Relaxed structures: amorphous Si58P16Ti15B11 oxide

A learned potential made each cell by melting and quenching, and DFT then relaxed it at 0 K.

A cell of the glass, with its volume free (B3O65P5Si19Ti5), relaxed in r2SCAN+rVV10:
97
Lattice="10.8429 0 0 0 10.8429 0 0 0 10.8429" pbc="T T T"
P 7.305 4.926 0.073
Si 4.656 0.937 0.228
Si 2.294 5.336 0.205
O 7.502 0.199 0.358
O 0.503 8.293 0.405
O 7.738 3.557 0.528
O 6.437 8.612 0.64
O 3.191 1.423 0.689
O 5.744 2.016 0.682
O 2.681 3.924 0.791
Si 7.829 9.55 0.799
O 9.534 1.62 0.854
P 4.936 8.908 0.895
O 6.238 5.535 1.102
O 4.804 10.396 1.157
Ti 7.478 1.798 1.379
O 1.57 6.215 1.387
Si 0.621 7.463 1.769
O 4.35 8.064 1.98
Ti 2.847 2.611 2.098
O 9.918 6.96 2.162
O 8.191 9.462 2.4
Si 6.407 5.399 2.714
O 6.892 0.784 2.822
O 8.579 2.739 2.883
O 8.036 5.584 2.942
O 1.424 1.961 3.01
O 6.099 3.856 3.015
O 0.994 8.336 3.05
O 4.187 2.12 3.262
O 2.718 4.352 3.328
P 9.276 6.343 3.401
Si 7.23 10.228 3.52
O 5.67 6.465 3.626
B 2.881 5.524 3.718
O 5.983 9.217 3.809
O 10.192 5.312 4.019
Ti 4.659 8.015 3.975
O 3.351 9.453 4.047
Si 5.293 2.934 4.073
O 3.036 6.719 4.119
Ti 9.338 3.516 4.173
O 8.784 7.456 4.365
Ti 1.721 9.217 4.49
Si 1.065 1.638 4.567
O 1.009 0.019 4.75
O 10.496 2.343 4.912
O 6.276 1.999 4.975
O 7.803 10.439 5.045
O 4.746 4.036 5.157
O 8.022 3.931 5.422
O 2.118 2.297 5.631
B 8.638 7.571 5.773
O 4.489 8.05 6.028
Si 7.208 2.714 6.098
O 7.543 8.234 6.276
O 2.003 8.451 6.265
O 9.649 7.029 6.493
Si 7.281 9.849 6.479
O 8.34 1.774 6.726
Si 4.954 4.17 6.746
P 3.351 8.369 6.967
O 5.869 10.514 7.033
Si 2.605 2.574 7.136
O 6.135 3.143 7.242
O 5.487 5.6 7.221
O 3.506 3.901 7.383
O 3.619 1.34 7.457
O 10.645 0.564 7.672
O 8.323 10.237 7.676
Si 9.04 0.831 7.773
O 3.576 9.685 7.76
Si 4.573 0.135 7.947
O 10.344 4.85 7.921
Si 9.534 6.263 7.943
O 7.949 6.041 7.992
O 1.349 2.911 8.122
O 3.247 7.356 8.161
Si 6.452 5.899 8.481
Si 0.525 4.067 8.907
B 0.212 10.837 8.861
O 0.258 9.514 9.015
O 5.729 7.202 9.126
O 10.169 7.183 9.081
O 8.899 1.55 9.25
O 4.864 0.424 9.511
Si 4.168 7.269 9.53
O 6.392 4.731 9.628
O 1.353 5.16 9.731
O 0.327 0.822 9.986
Si 10.336 8.467 10.01
O 10.517 3.25 10.064
P 10.008 1.823 10.322
O 4.131 8.644 10.425
O 3.6 6.109 10.454
O 8.933 8.957 10.63
O 8.389 5.891 10.678

A cell of the glass, with its volume free (B4O69P6Si19Ti5), relaxed in r2SCAN+rVV10:
103
Lattice="11.4589 0 0 0 11.4589 0 0 0 11.4589" pbc="T T T"
P 1.889 1.215 0.221
O 1.845 8.694 0.195
O 5.257 1.244 0.306
O 9.588 11.179 0.282
O 2.187 2.69 0.478
O 11.446 4.521 0.639
Si 5.228 2.794 0.849
Si 4.51 11.353 0.781
O 2.925 0.259 0.942
O 1.866 6.139 0.883
O 0.566 1.076 1.036
O 6.027 8.537 0.962
O 6.67 3.295 1.374
Si 2.112 7.686 1.434
Ti 0.495 2.945 1.633
O 7.805 10.269 1.719
Si 9.364 10.668 1.838
O 10.395 9.421 1.934
O 3.607 7.72 2.029
Si 6.422 9.614 2.141
O 5.214 10.718 2.109
O 4.275 2.753 2.192
O 10.28 2.866 2.348
O 1.063 8.017 2.609
Si 7.196 3.181 2.909
O 1.456 3.527 3.008
O 9.571 0.139 3.11
B 9.752 3.863 3.127
O 8.43 4.187 3.113
Si 11.132 8.636 3.133
O 7.524 1.651 3.221
O 3.119 5.589 3.331
Si 3.93 6.968 3.451
O 6.687 8.889 3.549
O 10.156 7.421 3.573
O 5.49 6.634 3.748
Si 4.601 2.761 3.794
O 10.573 4.603 3.91
O 5.986 3.579 3.953
Si 2.304 4.418 4.065
O 4.726 1.206 4.301
O 11.348 9.581 4.444
Ti 8.496 0.792 4.546
Si 6.569 7.576 4.497
O 3.448 7.95 4.615
O 3.42 3.411 4.682
O 7.918 6.732 4.735
Si 9.448 7.18 5.011
O 1.326 5.103 5.147
O 4.542 10.359 5.208
O 6.783 0.088 5.251
P 5.265 0.195 5.35
Si 11.192 4.909 5.355
O 9 2.29 5.474
Si 10.35 9.839 5.714
O 9.487 11.156 5.7
O 9.363 8.569 5.825
O 10.389 6.209 5.896
O 6.038 8.105 5.958
Ti 3.81 8.65 6.253
O 10.968 3.728 6.403
O 2.232 9.593 6.562
O 4.907 0.841 6.74
Si 9.712 2.811 6.843
O 3.522 7.049 7.124
B 6.161 8.932 7.094
O 11.281 9.818 7.079
O 1.379 0.282 7.496
P 1.249 10.214 7.519
O 6.98 2.239 7.582
O 4.972 9.264 7.627
O 7.325 9.412 7.63
O 10.376 1.647 7.752
O 8.714 3.761 7.754
O 1.923 5.041 7.964
Si 5.689 1.391 8.061
B 7.45 3.417 8.131
Si 3.061 6.178 8.389
Ti 0.433 1.352 8.722
O 4.717 2.441 8.833
O 6.279 0.133 8.91
O 0.887 3.086 8.856
O 1.419 9.706 8.932
O 6.674 4.148 9.003
B 1.444 4.292 8.979
O 4.244 5.197 8.961
Si 7.207 10.271 9.012
O 2.212 7.209 9.354
Si 5.105 3.929 9.469
O 8.726 10.649 9.46
O 10.89 0.247 9.804
Ti 1 8.298 10.127
O 1.826 0.878 10.217
O 6.702 9.298 10.206
O 1.63 4.804 10.282
O 4.72 7.698 10.418
O 10.65 9.28 10.368
P 9.994 10.636 10.358
O 0.021 6.694 10.768
P 5.434 8.82 10.994
O 4.878 3.768 11.067
O 4.599 10.157 11.123
P 0.827 5.543 11.357

A cell of the glass, with its volume free (B3O65P5Si19Ti5), relaxed in r2SCAN+rVV10:
97
Lattice="11.429 0 0 0 11.429 0 0 0 11.429" pbc="T T T"
O 4.039 4.783 0.114
O 11.104 11.277 0.103
O 6.224 3.423 0.42
O 10.778 6.591 0.508
O 3.095 9.347 0.537
Ti 2.443 3.664 0.558
Si 7.337 4.608 0.804
O 5.466 8.112 0.82
O 10.25 2.081 0.962
P 10.087 3.613 1.253
O 10.511 9.002 1.33
Si 11.107 10.489 1.529
O 8.556 3.828 1.567
O 6.521 5.709 1.586
Si 11.207 7.58 1.693
O 1.384 7.775 1.684
Si 2.253 9.155 1.888
Si 5.696 7.046 2.036
O 1.208 10.392 2.037
O 11.019 4.127 2.242
O 2.653 3.653 2.263
O 10.214 11.279 2.602
O 4.311 6.584 2.712
O 10.72 7.043 3.138
O 6.77 7.704 3.059
O 3.176 8.987 3.174
O 7.901 0.745 3.575
O 5.97 10.108 3.724
O 8.529 9.602 3.778
Si 9.124 11.117 3.766
Ti 3.431 4.057 3.984
Si 7.073 8.938 4.027
Ti 3.177 7.342 4.054
O 4.709 1.239 4.199
Ti 6.275 0.327 4.307
O 5.265 4.12 4.387
O 1.307 7.592 4.507
O 2.785 5.508 4.572
P 11.36 6.905 4.592
O 2.854 2.782 5.172
O 11.224 5.578 5.164
O 9.838 11.405 5.193
O 4.393 7.722 5.287
O 10.478 8.023 5.341
Si 3.658 1.42 5.431
O 2.634 0.148 5.497
O 6.925 8.483 5.577
Si 5.979 4.456 5.786
O 7.357 3.583 6.019
O 6.311 6.013 6.012
O 6.597 0.122 6.081
Si 5.741 7.53 6.14
O 0.632 10.424 6.236
Si 10.499 10.785 6.503
B 10.305 8.211 6.683
P 2.075 10.783 6.732
O 4.476 1.4 6.848
O 4.986 3.999 7.006
O 9.823 9.442 7.081
O 2.881 9.657 7.174
Si 5.894 0.792 7.38
Si 7.819 3.159 7.517
O 10.697 7.292 7.59
O 10.37 0.469 7.689
O 9.407 2.726 7.667
O 5.365 7.87 7.664
O 1.791 0.444 7.814
O 6.92 1.906 7.983
P 10.491 1.86 8.337
O 0.408 2.474 8.302
Si 4.215 4.19 8.383
O 7.653 4.431 8.466
O 2.962 3.201 8.642
O 3.914 5.756 8.586
O 5.605 11.215 8.592
B 10.201 6.637 8.655
O 8.853 6.704 8.921
Si 4.883 7.023 8.94
Ti 2.238 1.618 9.148
Si 7.688 5.719 9.428
O 11.073 5.911 9.421
O 5.255 3.692 9.614
O 6.262 6.43 9.553
B 4.716 11.132 9.629
O 3.589 0.511 9.652
O 10.11 1.593 9.829
O 4.119 7.926 10.01
O 5.065 10.279 10.64
O 1.184 1.987 10.886
O 7.997 5.211 10.92
Si 11.296 5.45 10.937
P 4.878 3.58 11.107
Si 11.089 1.407 11.155
O 10.316 4.152 11.217
O 1.355 4.915 11.243
Si 4.46 8.906 11.249
O 3.918 2.431 11.392

A cell of the glass, with its volume free (B5O68P5Si19Ti5), relaxed in r2SCAN+rVV10:
102
Lattice="11.2527 0 0 0 11.2527 0 0 0 11.2527" pbc="T T T"
O 5.563 2.223 0.218
Si 10.533 7.515 0.199
O 5.677 6.156 0.439
Ti 4.058 6.893 0.393
Si 7.851 8.773 0.706
O 8.125 1.273 0.783
O 10.94 0.909 1.041
O 10.2 6.166 1.039
Si 0.685 3.469 1.193
O 0.197 8.429 1.165
O 7.912 4.945 1.307
O 10.308 3.602 1.374
O 1.49 4.796 1.538
Si 6.778 6.058 1.615
O 8.232 10.025 1.643
O 7.427 7.548 1.696
Si 9.458 4.951 1.802
Si 7.739 0.271 1.984
B 0.674 1.045 1.972
O 3.299 6.593 1.984
O 1.245 2.29 2.147
O 6.159 0.325 2.304
Si 2.177 5.676 2.689
O 1.145 0.028 2.758
Ti 0.801 8.344 2.86
O 2.439 9.129 2.889
O 5.999 5.659 2.99
O 8.615 0.761 3.27
O 1.049 6.62 3.333
O 3.808 0.173 3.357
O 9.455 5.008 3.425
Si 5.259 0.834 3.545
Si 2.427 10.624 3.513
O 2.837 4.673 3.781
O 5.143 2.456 3.887
O 10.821 8.891 4.042
B 9.198 0.011 4.213
P 5.891 6.131 4.497
O 8.826 10.014 4.577
O 5.372 7.482 4.657
O 10.314 0.542 4.875
O 6.191 0.631 4.916
O 7.541 3.087 4.941
B 9.767 9.041 4.876
Ti 8.717 4.486 5.031
O 4.879 5.043 5.146
O 7.247 5.753 5.102
O 2.095 10.385 5.088
Si 6.167 2.289 5.192
P 3.314 4.771 5.264
O 10.121 2.972 5.524
O 2.611 6.112 5.727
P 10.462 1.611 5.979
O 9.639 8.289 5.999
O 3.035 3.611 6.088
O 4.538 9.996 6.071
O 0.693 1.467 6.404
Si 2.969 9.913 6.366
O 9.417 5.283 6.486
O 5.72 2.553 6.726
O 7.096 8.702 6.765
O 2.603 8.433 6.904
O 9.572 1.114 7.179
Si 2.46 6.861 7.179
Si 8.611 8.473 7.249
Ti 5.904 9.955 7.242
O 2.64 11.063 7.477
O 6.64 0.291 7.677
Si 1.281 0.612 7.699
Si 9.172 5.619 8.045
O 3.648 6.109 8.02
O 1.112 6.648 8.005
Si 6.161 1.792 8.081
O 9 9.811 8.083
O 0.145 10.777 8.07
O 8.722 7.173 8.187
Si 9.837 11.145 8.32
O 8.078 4.627 8.668
O 5.16 9.476 8.833
O 1.396 1.694 8.853
O 7.351 2.409 8.936
O 10.549 5.458 8.886
O 4.85 1.607 9.049
O 2.648 3.972 9.017
B 0.215 6.456 9.017
P 3.79 5.054 9.173
B 8.189 3.417 9.299
O 5.125 4.495 9.264
O 9.611 0.484 9.781
Si 2.075 2.706 9.868
O 0.184 7.262 10.121
O 9.175 3.172 10.21
O 3.233 5.86 10.4
Si 5.181 9.649 10.438
P 4.683 1.468 10.605
O 3.167 1.891 10.766
O 4.694 11.165 10.846
O 0.902 3.167 10.87
O 6.67 9.283 10.975
O 9.142 8.282 11.102
O 4.142 8.628 11.144
Ti 9.616 1.663 11.162

A cell of the glass, with its volume free (B3O65P5Si19Ti5), relaxed in r2SCAN+rVV10:
97
Lattice="11.3973 0 0 0 11.3973 0 0 0 11.3973" pbc="T T T"
O 7.254 0.314 0.002
O 3.133 5.131 0.126
O 1.83 7.342 0.143
Si 0.516 8.25 0.113
O 0.632 4.036 0.2
Ti 8.026 10.061 0.151
O 9.489 3.069 0.296
O 6.395 9.032 0.264
Si 11.028 2.815 0.556
O 2.689 2.592 0.704
O 0.887 9.671 0.799
Si 2.126 4.096 0.87
P 5.477 7.99 0.878
Ti 3.724 1.124 0.968
O 10.773 7.552 0.981
Ti 7.866 3.129 1.091
O 3.262 10.751 1.08
O 6.227 6.75 1.303
O 7.733 4.794 1.523
O 8.835 9.2 1.592
Si 1.908 10.341 1.853
O 11.255 2.405 2.11
O 4.762 8.637 2.083
Si 9.891 8.132 2.219
O 1.404 0.405 2.325
O 1.952 4.526 2.42
O 7.66 1.928 2.461
O 4.396 1.544 2.568
Ti 7.475 6.227 2.708
O 9.161 6.824 2.815
O 6.736 10.792 2.87
Si 0.525 1.414 3.199
O 2.043 9.398 3.165
O 1.339 6.889 3.316
O 10.883 8.738 3.384
Si 7.144 0.837 3.526
Ti 5.881 9.264 3.465
O 6.846 7.832 3.649
Si 1.458 5.341 3.721
B 4.631 1.103 3.846
Si 0.997 8.364 3.871
O 10.827 0.572 4.032
O 7.204 5.011 4.028
O 1.433 2.218 4.271
O 0.004 4.86 4.303
O 5.856 1.347 4.388
O 3.703 0.347 4.499
O 8.283 0.566 4.629
O 9.76 2.788 4.894
O 2.587 5.196 4.872
O 4.893 9.7 4.916
Si 9.698 1.168 5.03
B 3.878 10.578 5.199
O 5.046 4.226 5.281
Si 6.507 4.876 5.445
B 1.617 2.73 5.532
Si 10.71 3.968 5.47
O 1.246 8.396 5.474
Si 3.554 4.363 5.877
O 2.892 2.89 6.006
O 6.435 6.36 6.117
O 2.948 10.258 6.138
O 0.561 3.25 6.251
O 9.76 4.9 6.435
O 9.984 0.695 6.543
O 7.429 3.963 6.463
Si 2.318 8.857 6.619
O 3.413 7.708 6.936
O 3.662 5.127 7.289
P 8.597 4.409 7.427
Si 6.85 6.789 7.616
O 7.971 10.667 7.598
O 7.545 8.249 7.733
Si 9.497 11.196 7.765
O 10.416 9.857 7.897
Si 3.905 6.567 7.977
O 1.554 9.156 8.007
O 8.039 5.74 8.074
O 9.049 3.405 8.366
O 5.465 6.711 8.448
P 7.213 9.604 8.492
O 5.789 9.802 8.689
Si 0.273 9.535 8.855
O 9.786 0.701 9.125
O 6.611 1.246 9.098
O 3.004 6.606 9.312
O 0.494 10.946 9.711
O 8.135 9.538 9.771
O 11.391 8.43 9.986
P 10.691 0.332 10.33
P 6.375 1.325 10.529
O 0 1.553 10.928
Si 3.1 6.621 10.907
O 4.915 1.019 11.008
O 6.639 2.721 11.182
O 4.41 7.54 11.259
O 9.888 10.96 11.333

A cell of the glass, with its volume free (B4O67P6Si19Ti4), relaxed in r2SCAN+rVV10:
100
Lattice="11.2441 0 0 0 11.2441 0 0 0 11.2441" pbc="T T T"
B 6.355 4.65 0.047
O 7.695 4.405 0.12
O 8.346 0.853 0.257
Si 3.699 7.519 0.364
O 10.927 7.997 0.435
Si 0.916 8.972 0.723
O 6.387 10.371 0.724
O 5.429 3.95 0.796
O 2.349 8.27 0.775
O 0.771 0.941 0.874
O 8.864 9.615 1.232
Si 7.843 10.849 1.19
O 4.3 6.79 1.668
O 8.275 6.851 1.739
Ti 9.65 8.034 1.838
O 0.585 9.727 2.126
Si 5.23 3.548 2.333
O 7.504 0.267 2.664
O 4.324 2.256 2.654
O 11.071 6.582 2.719
O 9.894 0.355 2.839
O 6.782 3.233 2.825
O 2.18 5.67 2.786
Ti 0.556 0.155 2.952
Si 3.774 6.112 3.029
O 2.341 0.567 3.06
O 0.252 2.295 3.07
B 8.127 7.046 3.123
O 4.649 4.757 3.224
P 0.901 6.073 3.603
O 8.962 8.005 3.608
P 8.662 0.414 3.708
Si 3.275 1.656 3.747
O 7.264 6.263 3.844
O 8.588 2.069 4.087
P 7.196 2.749 4.223
P 0.802 3.093 4.183
O 0.414 4.601 4.165
O 2.344 2.978 4.266
O 3.846 7.065 4.278
O 6.244 1.75 4.75
O 1.269 6.885 4.804
O 0.329 10.973 4.762
O 8.496 10.835 4.889
O 3.875 1.035 5.105
O 7.252 3.982 5.122
Si 7.167 5.63 5.305
O 2.369 9.602 5.39
O 0.254 2.555 5.534
Ti 2.897 7.925 5.665
O 5.87 6.109 6.11
Si 1.087 10.349 6.054
Ti 5.228 1.142 6.31
O 8.417 5.906 6.271
O 4.527 8.393 6.392
O 9.475 3.612 6.727
O 9.567 0.997 6.763
Si 10.457 2.378 6.764
O 7.038 0.607 6.975
O 5.088 2.805 6.997
Si 5.624 7.443 7.036
O 1.498 0.328 7.072
O 0.35 9.282 7.074
O 2.027 7.583 7.281
O 7.033 8.228 7.262
Si 9.117 5.025 7.411
P 8.377 0.421 7.576
O 4.504 0.314 7.784
B 0.916 8.198 7.756
O 2.634 2.6 7.888
O 10.391 5.873 7.883
O 8.705 10.198 7.89
O 0.095 2.3 8.1
Si 1.511 1.503 8.154
Si 4.141 3.007 8.306
O 5.074 6.956 8.461
Si 7.886 8.861 8.465
O 8.241 4.659 8.744
O 4.124 4.515 8.796
O 8.38 1.222 8.915
O 0.352 7.781 8.973
B 4.649 0.634 9.111
O 8.964 7.838 9.06
Si 10.279 6.873 9.188
O 4.636 1.97 9.476
Si 4.607 5.859 9.515
O 6.897 9.403 9.611
O 1.675 0.969 9.712
O 4.755 10.917 10.049
O 10.54 0.52 10.121
Si 9.216 1.465 10.313
Si 8.878 4.515 10.258
O 9.58 3.031 10.399
O 5.93 5.574 10.403
O 9.927 5.769 10.387
O 3.416 6.42 10.452
Si 5.707 9.775 10.645
O 1.024 10.094 10.74
P 0.707 0.355 10.767
O 4.813 8.518 11.036
